Relaxed structures: P-3m1 MgBe2N2(0001) on P63mc CuI(0001)B

9 cells of MgBe2N2(0001) on 4 of CuI(0001)B, with [2-1-10] along [11-20]; the film is strained by −4.3% and −4.3% in the plane and +1.4% along its normal. The learned potential PET-MAD placed the film on the substrate, for up to three pairs of terminations. DFT then relaxed up to 6 Å on each side of the interface, with the rest of the substrate held and the rest of the film rigid, and the same atoms of each slab alone.

The interface (72 Be, 28 Cu, 28 I, 36 Mg and 72 N atoms), relaxed in r2SCAN+rVV10:
236
Lattice="8.4318 0 0 4.2159 7.3022 0 0 0 57.6" pbc="T T F"
I 3.817 5.125 7.243
I 5.931 1.347 7.347
I 1.672 1.496 7.308
I 8.14 5.173 7.353
Cu 3.86 2.712 8.118
Cu 5.928 6.301 8.12
Cu 7.86 2.782 8.214
Cu 2.38 1.059 9.724
Cu 4.3 4.826 9.722
Cu 6.548 1.192 9.81
Cu 8.582 4.706 9.814
I 8.593 2.35 10.915
I 4.316 2.417 10.892
I 6.393 6.011 10.894
I 10.593 6.067 10.875
Cu 4.216 2.434 13.478
Cu 8.432 2.434 13.478
Cu 6.324 6.085 13.478
Cu 10.54 6.085 13.478
I 2.108 1.217 14.377
I 6.324 1.217 14.377
I 4.216 4.868 14.377
I 8.432 4.868 14.377
Cu 2.108 1.217 16.96
Cu 6.324 1.217 16.96
Cu 4.216 4.868 16.96
Cu 8.432 4.868 16.96
I 4.216 2.434 17.859
I 8.432 2.434 17.859
I 6.324 6.085 17.859
I 10.54 6.085 17.859
Cu 4.216 2.434 20.442
Cu 8.432 2.434 20.442
Cu 6.324 6.085 20.442
Cu 10.54 6.085 20.442
I 2.108 1.217 21.341
I 6.324 1.217 21.341
I 4.216 4.868 21.341
I 8.432 4.868 21.341
Cu 2.108 1.217 23.924
Cu 6.324 1.217 23.924
Cu 4.216 4.868 23.924
Cu 8.432 4.868 23.924
I 4.212 2.432 24.755
I 8.432 2.432 24.798
I 6.323 6.086 24.798
I 10.536 6.083 24.813
Cu 4.183 2.413 27.285
Cu 8.463 2.462 27.381
Cu 10.454 6.037 27.405
Cu 6.37 6.094 27.382
I 2.108 1.215 28.32
I 6.356 1.207 28.26
I 8.402 4.847 28.328
I 4.225 4.902 28.256
Cu 4.472 2.591 29.647
Be 4.487 0.908 31.413
Be 1.673 0.979 31.39
Be 7.295 0.976 31.407
Be 5.949 3.447 31.407
Be 8.702 3.425 31.441
Be 3.019 3.451 31.412
Be 4.482 5.849 31.407
Be 7.306 5.842 31.442
Be 10.099 5.843 31.455
N 4.481 2.6 31.621
N 0.268 0.167 31.786
N 3.079 0.163 31.823
N 5.892 0.163 31.834
N 1.67 2.604 31.822
N 7.299 2.603 31.817
N 3.076 5.04 31.833
N 5.892 5.038 31.817
N 8.702 5.037 31.862
Mg 3.059 1.779 33.24
Mg 5.91 1.779 33.244
Mg 8.703 1.788 33.244
Mg 4.484 4.248 33.244
Mg 5.889 6.662 33.244
Mg 7.302 4.229 33.269
Mg 10.1 4.228 33.273
Mg 8.701 6.652 33.274
Mg 11.514 6.661 33.253
N 1.674 0.979 34.675
N 4.485 0.985 34.662
N 7.297 0.98 34.676
N 3.084 3.411 34.662
N 5.887 3.411 34.66
N 8.701 3.412 34.686
N 4.486 5.849 34.676
N 7.294 5.849 34.686
N 10.108 5.848 34.689
Be 0.27 0.169 35.146
Be 3.077 0.169 35.145
Be 5.893 0.168 35.147
Be 1.673 2.599 35.145
Be 4.485 2.602 35.136
Be 7.298 2.6 35.145
Be 3.082 5.039 35.147
Be 5.889 5.039 35.145
Be 8.701 5.036 35.157
Be 1.675 0.98 36.493
Be 4.485 0.98 36.493
Be 7.296 0.98 36.493
Be 3.08 3.414 36.493
Be 5.891 3.414 36.493
Be 8.701 3.414 36.493
Be 4.485 5.848 36.493
Be 7.296 5.848 36.493
Be 10.107 5.848 36.493
N 0.269 0.169 36.967
N 3.08 0.169 36.967
N 5.891 0.169 36.967
N 1.675 2.603 36.967
N 4.485 2.603 36.967
N 7.296 2.603 36.967
N 3.08 5.037 36.967
N 5.891 5.037 36.967
N 8.701 5.037 36.967
Mg 3.08 1.791 38.376
Mg 5.891 1.791 38.376
Mg 8.701 1.791 38.376
Mg 4.485 4.225 38.376
Mg 7.296 4.225 38.376
Mg 10.107 4.225 38.376
Mg 5.891 6.659 38.376
Mg 8.701 6.659 38.376
Mg 11.512 6.659 38.376
N 1.674 0.98 39.785
N 4.485 0.98 39.785
N 7.296 0.98 39.785
N 3.08 3.414 39.785
N 5.89 3.414 39.785
N 8.701 3.414 39.785
N 4.485 5.848 39.785
N 7.296 5.848 39.785
N 10.106 5.848 39.785
Be 0.269 0.168 40.258
Be 3.079 0.168 40.258
Be 5.89 0.168 40.258
Be 1.674 2.602 40.258
Be 4.485 2.602 40.258
Be 7.295 2.602 40.258
Be 3.079 5.036 40.258
Be 5.89 5.036 40.258
Be 8.701 5.036 40.258
Be 1.675 0.98 41.617
Be 4.485 0.98 41.617
Be 7.296 0.98 41.617
Be 3.08 3.414 41.617
Be 5.891 3.414 41.617
Be 8.701 3.414 41.617
Be 4.485 5.848 41.617
Be 7.296 5.848 41.617
Be 10.107 5.848 41.617
N 0.269 0.169 42.091
N 3.08 0.169 42.091
N 5.891 0.169 42.091
N 1.675 2.603 42.091
N 4.485 2.603 42.091
N 7.296 2.603 42.091
N 3.08 5.037 42.091
N 5.891 5.037 42.091
N 8.701 5.037 42.091
Mg 3.08 1.791 43.499
Mg 5.891 1.791 43.499
Mg 8.701 1.791 43.499
Mg 4.485 4.225 43.499
Mg 7.296 4.225 43.499
Mg 10.107 4.225 43.499
Mg 5.891 6.659 43.499
Mg 8.701 6.659 43.499
Mg 11.512 6.659 43.499
N 1.674 0.98 44.908
N 4.485 0.98 44.908
N 7.296 0.98 44.908
N 3.08 3.414 44.908
N 5.89 3.414 44.908
N 8.701 3.414 44.908
N 4.485 5.848 44.908
N 7.296 5.848 44.908
N 10.106 5.848 44.908
Be 0.269 0.168 45.382
Be 3.079 0.168 45.382
Be 5.89 0.168 45.382
Be 1.674 2.602 45.382
Be 4.485 2.602 45.382
Be 7.295 2.602 45.382
Be 3.079 5.036 45.382
Be 5.89 5.036 45.382
Be 8.701 5.036 45.382
Be 1.675 0.981 46.723
Be 4.486 0.981 46.723
Be 7.296 0.981 46.723
Be 3.08 3.415 46.723
Be 5.891 3.415 46.723
Be 8.702 3.415 46.723
Be 4.486 5.849 46.723
Be 7.296 5.849 46.723
Be 10.107 5.849 46.723
N 0.27 0.169 47.191
N 3.081 0.169 47.191
N 5.892 0.169 47.191
N 1.676 2.603 47.191
N 4.486 2.603 47.191
N 7.297 2.603 47.191
N 3.081 5.037 47.191
N 5.892 5.037 47.191
N 8.702 5.037 47.191
Mg 3.081 1.791 48.602
Mg 5.892 1.791 48.602
Mg 8.703 1.791 48.602
Mg 4.487 4.225 48.602
Mg 7.297 4.225 48.602
Mg 10.108 4.225 48.602
Mg 5.892 6.66 48.602
Mg 8.703 6.66 48.602
Mg 11.513 6.66 48.602
N 1.673 0.979 50.054
N 4.484 0.979 50.054
N 7.294 0.979 50.054
N 3.079 3.413 50.054
N 5.889 3.413 50.054
N 8.7 3.413 50.054
N 4.484 5.847 50.054
N 7.294 5.847 50.054
N 10.105 5.847 50.054
Be 0.268 0.168 50.416
Be 3.078 0.168 50.416
Be 5.889 0.168 50.416
Be 1.673 2.602 50.416
Be 4.484 2.602 50.416
Be 7.294 2.602 50.416
Be 3.078 5.036 50.416
Be 5.889 5.036 50.416
Be 8.7 5.036 50.416

The slab of P63mc CuI(0001)B alone (28 Cu and 28 I atoms), relaxed in r2SCAN+rVV10:
56
Lattice="8.4318 0 0 4.2159 7.3022 0 0 0 34.56" pbc="T T F"
I 1.672 1.496 6.748
I 3.817 5.125 6.684
I 5.931 1.347 6.787
I 8.14 5.173 6.793
Cu 3.86 2.712 7.559
Cu 5.928 6.301 7.561
Cu 7.86 2.782 7.654
Cu 2.38 1.059 9.164
Cu 4.3 4.826 9.162
Cu 6.548 1.192 9.251
Cu 8.582 4.706 9.255
I 4.316 2.417 10.332
I 6.393 6.011 10.334
I 10.593 6.067 10.316
I 8.593 2.35 10.355
Cu 4.216 2.434 12.919
Cu 8.432 2.434 12.919
Cu 6.324 6.085 12.919
Cu 10.54 6.085 12.919
I 2.108 1.217 13.818
I 6.324 1.217 13.818
I 4.216 4.868 13.818
I 8.432 4.868 13.818
Cu 2.108 1.217 16.401
Cu 6.324 1.217 16.401
Cu 4.216 4.868 16.401
Cu 8.432 4.868 16.401
I 4.216 2.434 17.3
I 8.432 2.434 17.3
I 6.324 6.085 17.3
I 10.54 6.085 17.3
Cu 4.216 2.434 19.883
Cu 8.432 2.434 19.883
Cu 6.324 6.085 19.883
Cu 10.54 6.085 19.883
I 2.108 1.217 20.782
I 6.324 1.217 20.782
I 4.216 4.868 20.782
I 8.432 4.868 20.782
Cu 2.108 1.217 23.365
Cu 6.324 1.217 23.365
Cu 4.216 4.868 23.365
Cu 8.432 4.868 23.365
I 6.323 6.086 24.202
I 4.214 2.436 24.271
I 8.432 2.435 24.27
I 10.539 6.085 24.272
Cu 6.326 6.087 26.739
Cu 4.25 2.414 26.902
Cu 8.429 2.413 26.903
Cu 10.553 6.105 26.903
Cu 2.124 3.648 27.133
I 6.337 1.214 27.799
I 2.115 1.136 27.872
I 4.291 4.902 27.876
I 8.369 4.902 27.853

The strained slab of P-3m1 MgBe2N2(0001) alone (72 Be, 36 Mg and 72 N atoms), relaxed in r2SCAN+rVV10:
180
Lattice="8.4318 0 0 4.2159 7.3022 0 0 0 32" pbc="T T F"
Be 1.679 0.984 6.5
Be 4.49 0.984 6.5
Be 7.301 0.984 6.5
Be 3.085 3.418 6.5
Be 5.895 3.418 6.5
Be 8.706 3.418 6.5
Be 4.49 5.852 6.5
Be 7.301 5.852 6.5
Be 10.111 5.852 6.5
N 0.274 0.173 6.863
N 3.085 0.173 6.863
N 5.895 0.173 6.863
N 1.679 2.607 6.863
N 4.49 2.607 6.863
N 7.301 2.607 6.863
N 3.084 5.041 6.863
N 5.895 5.041 6.863
N 8.706 5.041 6.863
Mg 3.085 1.796 8.319
Mg 5.895 1.796 8.319
Mg 8.706 1.796 8.319
Mg 4.49 4.23 8.319
Mg 7.3 4.23 8.319
Mg 10.111 4.23 8.319
Mg 5.895 6.664 8.319
Mg 8.706 6.664 8.319
Mg 11.516 6.664 8.319
N 1.679 0.985 9.738
N 4.489 0.985 9.738
N 7.3 0.984 9.738
N 3.084 3.419 9.738
N 5.895 3.419 9.738
N 8.705 3.419 9.738
N 4.489 5.853 9.738
N 7.3 5.853 9.738
N 10.111 5.853 9.738
Be 0.274 0.173 10.211
Be 3.084 0.173 10.211
Be 5.895 0.173 10.211
Be 1.679 2.607 10.211
Be 4.49 2.607 10.211
Be 7.3 2.607 10.211
Be 3.084 5.041 10.211
Be 5.895 5.041 10.211
Be 8.706 5.041 10.211
Be 1.679 0.985 11.557
Be 4.489 0.985 11.557
Be 7.3 0.985 11.557
Be 3.084 3.419 11.557
Be 5.895 3.419 11.557
Be 8.705 3.419 11.557
Be 4.489 5.853 11.557
Be 7.3 5.853 11.557
Be 10.111 5.853 11.557
N 0.273 0.173 12.03
N 3.084 0.173 12.03
N 5.895 0.173 12.03
N 1.679 2.608 12.03
N 4.489 2.608 12.03
N 7.3 2.608 12.03
N 3.084 5.042 12.03
N 5.895 5.042 12.03
N 8.705 5.042 12.03
Mg 3.084 1.796 13.439
Mg 5.895 1.796 13.439
Mg 8.705 1.796 13.439
Mg 4.489 4.23 13.439
Mg 7.3 4.23 13.439
Mg 10.111 4.23 13.439
Mg 5.895 6.664 13.439
Mg 8.705 6.664 13.439
Mg 11.516 6.664 13.439
N 1.678 0.985 14.848
N 4.489 0.985 14.848
N 7.3 0.985 14.848
N 3.084 3.419 14.848
N 5.894 3.419 14.848
N 8.705 3.419 14.848
N 4.489 5.853 14.848
N 7.3 5.853 14.848
N 10.11 5.853 14.848
Be 0.273 0.173 15.321
Be 3.084 0.173 15.321
Be 5.894 0.173 15.321
Be 1.678 2.607 15.321
Be 4.489 2.607 15.321
Be 7.299 2.607 15.321
Be 3.083 5.041 15.321
Be 5.894 5.041 15.321
Be 8.705 5.041 15.321
Be 1.679 0.985 16.681
Be 4.489 0.985 16.681
Be 7.3 0.985 16.681
Be 3.084 3.419 16.681
Be 5.895 3.419 16.681
Be 8.705 3.419 16.681
Be 4.489 5.853 16.681
Be 7.3 5.853 16.681
Be 10.111 5.853 16.681
N 0.273 0.173 17.154
N 3.084 0.173 17.154
N 5.895 0.173 17.154
N 1.679 2.608 17.154
N 4.489 2.608 17.154
N 7.3 2.608 17.154
N 3.084 5.042 17.154
N 5.895 5.042 17.154
N 8.705 5.042 17.154
Mg 3.084 1.796 18.563
Mg 5.895 1.796 18.563
Mg 8.705 1.796 18.563
Mg 4.489 4.23 18.563
Mg 7.3 4.23 18.563
Mg 10.111 4.23 18.563
Mg 5.895 6.664 18.563
Mg 8.705 6.664 18.563
Mg 11.516 6.664 18.563
N 1.678 0.985 19.972
N 4.489 0.985 19.972
N 7.3 0.985 19.972
N 3.084 3.419 19.972
N 5.894 3.419 19.972
N 8.705 3.419 19.972
N 4.489 5.853 19.972
N 7.3 5.853 19.972
N 10.11 5.853 19.972
Be 0.273 0.173 20.445
Be 3.084 0.173 20.445
Be 5.894 0.173 20.445
Be 1.678 2.607 20.445
Be 4.489 2.607 20.445
Be 7.299 2.607 20.445
Be 3.083 5.041 20.445
Be 5.894 5.041 20.445
Be 8.705 5.041 20.445
Be 1.679 0.986 21.786
Be 4.49 0.986 21.786
Be 7.3 0.986 21.786
Be 3.084 3.42 21.786
Be 5.895 3.42 21.786
Be 8.706 3.42 21.786
Be 4.49 5.854 21.786
Be 7.3 5.854 21.786
Be 10.111 5.854 21.786
N 0.274 0.174 22.255
N 3.085 0.174 22.255
N 5.896 0.174 22.255
N 1.68 2.608 22.255
N 4.49 2.608 22.255
N 7.301 2.608 22.255
N 3.085 5.042 22.255
N 5.896 5.042 22.255
N 8.706 5.042 22.255
Mg 3.085 1.796 23.666
Mg 5.896 1.796 23.666
Mg 8.707 1.796 23.666
Mg 4.491 4.23 23.666
Mg 7.301 4.23 23.666
Mg 10.112 4.23 23.666
Mg 5.896 6.664 23.666
Mg 8.707 6.664 23.666
Mg 11.517 6.664 23.666
N 1.677 0.984 25.117
N 4.488 0.984 25.117
N 7.298 0.984 25.117
N 3.083 3.418 25.117
N 5.893 3.418 25.117
N 8.704 3.418 25.117
N 4.488 5.852 25.117
N 7.298 5.852 25.117
N 10.109 5.852 25.117
Be 0.272 0.173 25.48
Be 3.082 0.173 25.48
Be 5.893 0.173 25.48
Be 1.677 2.607 25.48
Be 4.488 2.607 25.48
Be 7.298 2.607 25.48
Be 3.082 5.041 25.48
Be 5.893 5.041 25.48
Be 8.704 5.041 25.48

The interface (72 Be, 28 Cu, 28 I, 36 Mg and 72 N atoms), relaxed in r2SCAN+rVV10:
236
Lattice="8.4318 0 0 4.2159 7.3022 0 0 0 60.48" pbc="T T F"
I 6.342 1.412 6.943
Cu 6.3 1.757 9.364
I 10.525 6.576 10.311
I 6.313 6.714 10.337
I 4.255 2.998 10.431
I 8.364 2.994 10.429
Cu 2.092 1.886 11.326
Cu 4.23 5.512 11.316
Cu 8.395 5.503 11.319
Cu 6.322 5.991 12.828
Cu 10.542 6.076 12.822
Cu 4.191 2.332 12.891
Cu 8.457 2.336 12.891
I 2.108 1.217 13.996
I 6.324 1.217 13.996
I 4.216 4.868 13.996
I 8.432 4.868 13.996
Cu 2.108 1.217 16.579
Cu 6.324 1.217 16.579
Cu 4.216 4.868 16.579
Cu 8.432 4.868 16.579
I 4.216 2.434 17.478
I 8.432 2.434 17.478
I 6.324 6.085 17.478
I 10.54 6.085 17.478
Cu 4.216 2.434 20.061
Cu 8.432 2.434 20.061
Cu 6.324 6.085 20.061
Cu 10.54 6.085 20.061
I 2.108 1.217 20.96
I 6.324 1.217 20.96
I 4.216 4.868 20.96
I 8.432 4.868 20.96
Cu 2.108 1.217 23.543
Cu 6.324 1.217 23.543
Cu 4.216 4.868 23.543
Cu 8.432 4.868 23.543
I 4.216 2.434 24.442
I 8.432 2.434 24.442
I 6.324 6.085 24.442
I 10.54 6.085 24.442
Cu 4.206 2.441 27.015
Cu 8.416 2.438 27.014
Cu 6.315 6.095 27.013
Cu 10.525 6.103 27.03
I 2.1 1.227 27.864
I 6.314 1.238 27.917
I 4.212 4.88 27.89
I 8.42 4.875 27.896
Cu 6.301 2.188 30.309
Cu 7.609 4.439 30.285
Cu 5.01 4.459 30.286
Cu 2.092 1.245 30.412
I 4.099 2.446 31.5
I 8.503 2.422 31.508
I 6.319 6.213 31.53
Be 0.601 0.939 34.626
Be 3.422 0.939 34.629
Be 6.227 0.943 34.631
Be 2.011 3.379 34.618
Be 4.823 3.372 34.617
Be 7.632 3.372 34.618
Be 3.417 5.809 34.618
Be 6.228 5.81 34.604
Be 9.037 5.81 34.62
N 2.011 1.753 34.968
N 4.823 1.751 35.009
N 7.631 1.751 35.007
N 3.417 4.186 34.985
N 6.227 4.186 34.976
N 9.037 4.187 34.986
N 4.821 6.621 34.99
N 7.635 6.622 34.995
N 10.443 6.621 34.975
Mg 2.011 0.127 36.44
Mg 4.822 0.13 36.446
Mg 7.633 0.13 36.444
Mg 3.419 2.565 36.442
Mg 6.227 2.563 36.445
Mg 9.036 2.565 36.441
Mg 4.823 4.998 36.437
Mg 7.631 4.998 36.438
Mg 10.443 4.997 36.439
N 0.607 0.941 37.862
N 3.416 0.941 37.863
N 6.227 0.94 37.865
N 2.011 3.375 37.86
N 4.822 3.376 37.862
N 7.632 3.376 37.862
N 3.416 5.809 37.86
N 6.227 5.809 37.86
N 9.038 5.809 37.861
Be 2.011 1.752 38.333
Be 4.822 1.752 38.334
Be 7.633 1.752 38.334
Be 3.417 4.187 38.332
Be 6.227 4.187 38.333
Be 9.037 4.186 38.332
Be 4.822 6.62 38.332
Be 7.632 6.62 38.333
Be 10.443 6.62 38.334
Be 0.606 0.941 39.68
Be 3.417 0.941 39.68
Be 6.227 0.941 39.68
Be 2.011 3.375 39.68
Be 4.822 3.375 39.68
Be 7.633 3.375 39.68
Be 3.417 5.809 39.68
Be 6.227 5.809 39.68
Be 9.038 5.809 39.68
N 2.011 1.752 40.153
N 4.822 1.752 40.153
N 7.633 1.752 40.153
N 3.417 4.186 40.153
N 6.227 4.186 40.153
N 9.038 4.186 40.153
N 4.822 6.62 40.153
N 7.633 6.62 40.153
N 10.443 6.62 40.153
Mg 2.011 0.13 41.562
Mg 4.822 0.13 41.562
Mg 7.633 0.13 41.562
Mg 3.417 2.564 41.562
Mg 6.227 2.564 41.562
Mg 9.038 2.564 41.562
Mg 4.822 4.998 41.562
Mg 7.633 4.998 41.562
Mg 10.443 4.998 41.562
N 0.606 0.941 42.971
N 3.416 0.941 42.971
N 6.227 0.941 42.971
N 2.011 3.375 42.971
N 4.822 3.375 42.971
N 7.632 3.375 42.971
N 3.416 5.809 42.971
N 6.227 5.809 42.971
N 9.037 5.809 42.971
Be 2.011 1.753 43.444
Be 4.821 1.753 43.444
Be 7.632 1.753 43.444
Be 3.416 4.187 43.444
Be 6.227 4.187 43.444
Be 9.037 4.187 43.444
Be 4.821 6.621 43.444
Be 7.632 6.621 43.444
Be 10.443 6.621 43.444
Be 0.606 0.941 44.804
Be 3.417 0.941 44.804
Be 6.227 0.941 44.804
Be 2.011 3.375 44.804
Be 4.822 3.375 44.804
Be 7.633 3.375 44.804
Be 3.417 5.809 44.804
Be 6.227 5.809 44.804
Be 9.038 5.809 44.804
N 2.011 1.752 45.277
N 4.822 1.752 45.277
N 7.633 1.752 45.277
N 3.417 4.186 45.277
N 6.227 4.186 45.277
N 9.038 4.186 45.277
N 4.822 6.62 45.277
N 7.633 6.62 45.277
N 10.443 6.62 45.277
Mg 2.011 0.13 46.686
Mg 4.822 0.13 46.686
Mg 7.633 0.13 46.686
Mg 3.417 2.564 46.686
Mg 6.227 2.564 46.686
Mg 9.038 2.564 46.686
Mg 4.822 4.998 46.686
Mg 7.633 4.998 46.686
Mg 10.443 4.998 46.686
N 0.606 0.941 48.095
N 3.416 0.941 48.095
N 6.227 0.941 48.095
N 2.011 3.375 48.095
N 4.822 3.375 48.095
N 7.632 3.375 48.095
N 3.416 5.809 48.095
N 6.227 5.809 48.095
N 9.037 5.809 48.095
Be 2.011 1.753 48.568
Be 4.821 1.753 48.568
Be 7.632 1.753 48.568
Be 3.416 4.187 48.568
Be 6.227 4.187 48.568
Be 9.037 4.187 48.568
Be 4.821 6.621 48.568
Be 7.632 6.621 48.568
Be 10.443 6.621 48.568
Be 0.606 0.94 49.91
Be 3.417 0.94 49.91
Be 6.228 0.94 49.91
Be 2.012 3.374 49.91
Be 4.822 3.374 49.91
Be 7.633 3.374 49.91
Be 3.417 5.808 49.91
Be 6.228 5.808 49.91
Be 9.038 5.808 49.91
N 2.012 1.752 50.378
N 4.823 1.752 50.378
N 7.633 1.752 50.378
N 3.418 4.186 50.378
N 6.228 4.186 50.378
N 9.039 4.186 50.378
N 4.823 6.62 50.378
N 7.633 6.62 50.378
N 10.444 6.62 50.378
Mg 2.013 0.129 51.789
Mg 4.823 0.129 51.789
Mg 7.634 0.129 51.789
Mg 3.418 2.563 51.789
Mg 6.229 2.563 51.789
Mg 9.039 2.563 51.789
Mg 4.823 4.998 51.789
Mg 7.634 4.998 51.789
Mg 10.444 4.998 51.789
N 0.605 0.942 53.241
N 3.415 0.942 53.241
N 6.226 0.942 53.241
N 2.01 3.376 53.241
N 4.82 3.376 53.241
N 7.631 3.376 53.241
N 3.415 5.81 53.241
N 6.226 5.81 53.241
N 9.036 5.81 53.241
Be 2.01 1.753 53.603
Be 4.82 1.753 53.603
Be 7.631 1.753 53.603
Be 3.415 4.187 53.603
Be 6.226 4.187 53.603
Be 9.036 4.187 53.603
Be 4.82 6.621 53.603
Be 7.631 6.621 53.603
Be 10.442 6.621 53.603
